Relaxed structures: Hg0.1875Cd0.8125S0.5Se0.5/ZnTe on ZnTe(110)

Each layer is strained to the substrate's lattice, and an alloy is one quasirandom cell.

A superlattice of the two layers (Cd26Hg6S16Se16Te32Zn32), relaxed in r2SCAN:
128
Lattice="8.6083 0 0 0 12.174 0 0 0 33.9089" pbc="T T T"
Se 2.139 4.422 1.034
Se 6.455 4.418 1.046
Hg 8.6 6.044 1.046
Se 2.148 10.57 1.026
S 6.456 10.552 1.024
Hg 8.546 12.113 1.019
Cd 4.297 5.964 1.052
Cd 4.37 12.046 1.09
Cd 2.149 2.729 3.096
Cd 6.52 9.057 3.116
S 4.325 1.363 3.16
S 8.586 1.369 3.19
Cd 6.458 2.802 3.169
Se 4.345 7.521 3.187
S 8.562 7.521 3.182
Hg 2.086 8.947 3.166
Se 2.131 4.41 5.159
S 6.475 4.397 5.178
Cd 4.369 5.846 5.245
Cd 8.54 5.912 5.169
S 2.133 10.585 5.19
S 6.472 10.578 5.179
Cd 4.302 11.953 5.17
Cd 8.607 12.007 5.235
Cd 6.517 2.882 7.231
Cd 2.155 9.045 7.22
Se 4.32 1.375 7.29
S 8.584 1.375 7.281
Cd 2.083 2.821 7.274
Se 4.326 7.523 7.3
Se 8.587 7.533 7.274
Cd 6.454 9.117 7.279
Se 2.144 4.394 9.404
Se 6.458 4.394 9.409
Cd 4.3 5.941 9.422
Se 2.153 10.571 9.396
S 6.465 10.563 9.391
Hg 8.555 12.092 9.417
Hg -0.001 5.994 9.462
Cd 4.376 12.035 9.465
S 4.33 1.362 11.525
S 8.591 1.376 11.547
Cd 2.16 2.733 11.471
Cd 6.456 2.807 11.533
Se 4.352 7.514 11.547
S 8.569 7.525 11.537
Hg 2.098 8.957 11.527
Cd 6.524 9.063 11.454
Se 2.134 4.409 13.525
S 6.487 4.395 13.539
Cd 8.55 5.912 13.525
S 2.139 10.593 13.549
S 6.482 10.588 13.511
Cd 4.309 11.957 13.545
Cd 4.375 5.833 13.611
Cd 0.007 12.02 13.607
Cd 6.529 2.911 15.621
Cd 2.161 9.064 15.588
Cd 6.462 9.088 15.578
Se 4.322 1.411 15.662
S 8.603 1.389 15.681
Cd 2.092 2.87 15.678
Se 4.321 7.515 15.671
Se 8.607 7.52 15.65
Zn 4.317 0.132 17.745
Zn 0.005 0.164 17.672
Zn 0.01 6.228 17.733
Zn 4.319 6.208 17.738
Te 2.155 4.698 17.814
Te 6.475 4.693 17.796
Te 2.153 10.805 17.797
Te 6.472 10.802 17.801
Te 0.005 1.653 19.874
Te 4.307 1.661 19.902
Zn 6.463 3.174 19.942
Te 0.004 7.744 19.897
Te 4.307 7.743 19.891
Zn 2.153 9.267 19.931
Zn 6.461 9.263 19.935
Zn 2.151 3.178 19.957
Zn 0.003 0.136 22.034
Zn 4.309 6.228 22.049
Zn 4.308 0.137 22.051
Te 2.155 4.705 22.095
Te 6.459 4.702 22.083
Zn 0.002 6.225 22.052
Te 2.156 10.787 22.08
Te 6.459 10.786 22.084
Te 4.303 1.652 24.213
Te 8.607 1.652 24.198
Zn 2.151 3.172 24.238
Zn 6.455 3.172 24.229
Te 4.304 7.743 24.21
Te 8.606 7.743 24.212
Zn 2.151 9.261 24.23
Zn 6.455 9.264 24.239
Zn 8.601 0.136 26.35
Zn 4.299 0.134 26.364
Te 2.145 4.698 26.389
Te 6.451 4.694 26.384
Zn 4.299 6.219 26.355
Zn 8.599 6.221 26.361
Te 2.146 10.785 26.383
Te 6.451 10.784 26.397
Te 4.297 1.659 28.515
Te 8.605 1.656 28.506
Zn 6.453 3.175 28.544
Te 4.3 7.74 28.507
Te 8.604 7.742 28.514
Zn 2.149 9.261 28.539
Zn 2.147 3.182 28.552
Zn 6.451 9.259 28.56
Zn 8.591 0.106 30.63
Zn 4.291 0.136 30.653
Te 2.144 4.708 30.71
Te 6.445 4.698 30.703
Zn 4.302 6.233 30.66
Zn 8.589 6.225 30.661
Te 2.145 10.778 30.698
Te 6.438 10.776 30.725
Te 4.303 1.639 32.805
Te 8.599 1.663 32.75
Te 4.314 7.758 32.802
Te 8.589 7.784 32.785
Zn 2.154 3.167 32.858
Zn 6.447 3.168 32.859
Zn 2.156 9.26 32.871
Zn 6.444 9.321 32.951
